Relaxed point defects in ZnSi4Ru3Ir2 (C2/m)

Each is one defect in a periodic cell, named by the atoms that it adds and removes. Nearby atoms may have rearranged, and its site needn't be the most stable one. Unless it was free, the lattice is the bulk crystal's, which may come from another functional.

One interstitial H atom (HIr4Ru6Si8Zn2), relaxed in r2SCAN with the lattice free:
21
Lattice="1.7911 6.0229 -10.6767 5.9789 8.9408 -10.6097 -1.7822 -11.8713 10.7774" pbc="T T T"
Si 5.683 9.142 -14.943
Ir 5.668 7.735 -12.987
Ru 3.876 7.258 -10.716
Ru 4.131 4.282 -10.283
Ir 1.889 4.515 -8.523
Zn 4.008 5.97 -8.446
Si 4.036 2.951 -8.308
Si 1.84 3.068 -6.337
Ru 3.919 4.47 -6.336
Ru 4.035 1.6 -6.196
Ru 1.773 1.612 -4.35
Ru 1.898 -1.26 -4.217
Si 3.981 0.108 -4.144
Si 1.874 0.212 -2.23
Zn 1.835 -2.722 -2.014
Ir 3.961 -1.247 -1.968
H 1.184 -1.619 -0.73
Si 0.112 -0.215 -0.09
Si 0.069 -3.156 0.242
Ir 0.18 -4.432 2.398
Si 0.136 -5.911 4.427
